Relaxed structures: I4/mcm Fe2B(001) on R-3m Sb2Te3(0001)

3 cells of Fe2B(001) on 5 of Sb2Te3(0001), with [1-10] along [10-10]; the film is strained by +3.2% and −0.7% in the plane and −1.4% along its normal. The learned potential PET-MAD placed the film on the substrate, for up to three pairs of terminations. DFT then relaxed up to 6 Å on each side of the interface, with the rest of the substrate held and the rest of the film rigid, and the same atoms of each slab alone.

The strained slab of I4/mcm Fe2B(001) alone (36 B and 72 Fe atoms), relaxed in r2SCAN+rVV10:
108
Lattice="0 7.4168 0 -10.7052 -3.7084 0 0 0 25.6" pbc="T T F"
Fe -9.374 -2.113 7.054
Fe -7.044 -0.848 7.064
Fe -10.617 0.331 7.064
Fe -3.48 0.331 7.064
Fe -8.286 1.597 7.054
Fe -5.805 1.596 7.054
Fe -1.149 1.597 7.054
Fe -10.613 2.861 7.064
Fe -3.476 2.861 7.064
Fe -7.048 4.039 7.064
Fe -4.717 5.305 7.054
Fe -2.237 5.304 7.054
B -8.83 -0.258 8.105
B -5.262 -0.258 8.108
B -1.693 -0.258 8.105
B -8.83 3.45 8.108
B -5.262 3.45 8.105
B -1.694 3.45 8.108
Fe -10.616 -3.35 9.139
Fe -8.243 -2.112 9.142
Fe -10.614 -0.874 9.139
Fe -3.477 -0.874 9.139
Fe -7.047 0.358 9.139
Fe -9.418 1.596 9.142
Fe -4.675 1.596 9.142
Fe -2.281 1.596 9.142
Fe -7.045 2.834 9.139
Fe -3.479 4.066 9.139
Fe -5.849 5.304 9.142
Fe -1.107 5.305 9.142
B -8.83 -0.258 10.175
B -5.262 -0.258 10.176
B -1.694 -0.258 10.175
B -8.83 3.45 10.176
B -5.262 3.45 10.175
B -1.694 3.45 10.176
Fe -9.421 -2.111 11.232
Fe -7.045 -0.872 11.233
Fe -10.615 0.356 11.233
Fe -3.478 0.356 11.233
Fe -8.24 1.595 11.232
Fe -5.852 1.597 11.232
Fe -1.103 1.595 11.232
Fe -10.614 2.836 11.233
Fe -3.477 2.836 11.233
Fe -7.047 4.064 11.233
Fe -4.671 5.303 11.232
Fe -2.284 5.306 11.232
B -8.83 -0.258 12.279
B -5.262 -0.258 12.279
B -1.694 -0.258 12.279
B -8.83 3.45 12.279
B -5.262 3.45 12.279
B -1.694 3.45 12.279
Fe -10.614 -3.351 13.321
Fe -8.238 -2.112 13.321
Fe -10.614 -0.874 13.321
Fe -3.478 -0.874 13.321
Fe -7.046 0.357 13.321
Fe -9.422 1.596 13.321
Fe -4.67 1.596 13.321
Fe -2.286 1.596 13.321
Fe -7.046 2.835 13.321
Fe -3.478 4.066 13.321
Fe -5.854 5.304 13.321
Fe -1.101 5.304 13.321
B -8.83 -0.258 14.363
B -5.262 -0.258 14.363
B -1.694 -0.258 14.363
B -8.83 3.45 14.363
B -5.262 3.45 14.363
B -1.694 3.45 14.363
Fe -9.422 -2.112 15.404
Fe -7.046 -0.874 15.404
Fe -10.614 0.357 15.404
Fe -3.478 0.357 15.404
Fe -8.238 1.596 15.404
Fe -5.854 1.596 15.404
Fe -1.101 1.596 15.404
Fe -10.614 2.835 15.404
Fe -3.478 2.835 15.404
Fe -7.046 4.066 15.404
Fe -4.67 5.304 15.404
Fe -2.286 5.304 15.404
B -8.83 -0.258 16.446
B -5.262 -0.258 16.446
B -1.694 -0.258 16.446
B -8.83 3.45 16.446
B -5.262 3.45 16.446
B -1.694 3.45 16.446
Fe -10.614 -3.351 17.488
Fe -8.238 -2.112 17.488
Fe -10.614 -0.874 17.488
Fe -3.478 -0.874 17.488
Fe -7.046 0.357 17.488
Fe -9.422 1.596 17.488
Fe -4.67 1.596 17.488
Fe -2.286 1.596 17.488
Fe -7.046 2.835 17.488
Fe -3.478 4.066 17.488
Fe -5.854 5.304 17.488
Fe -1.101 5.304 17.488
B -8.83 -0.258 18.529
B -5.262 -0.258 18.529
B -1.694 -0.258 18.529
B -8.83 3.45 18.529
B -5.262 3.45 18.529
B -1.694 3.45 18.529
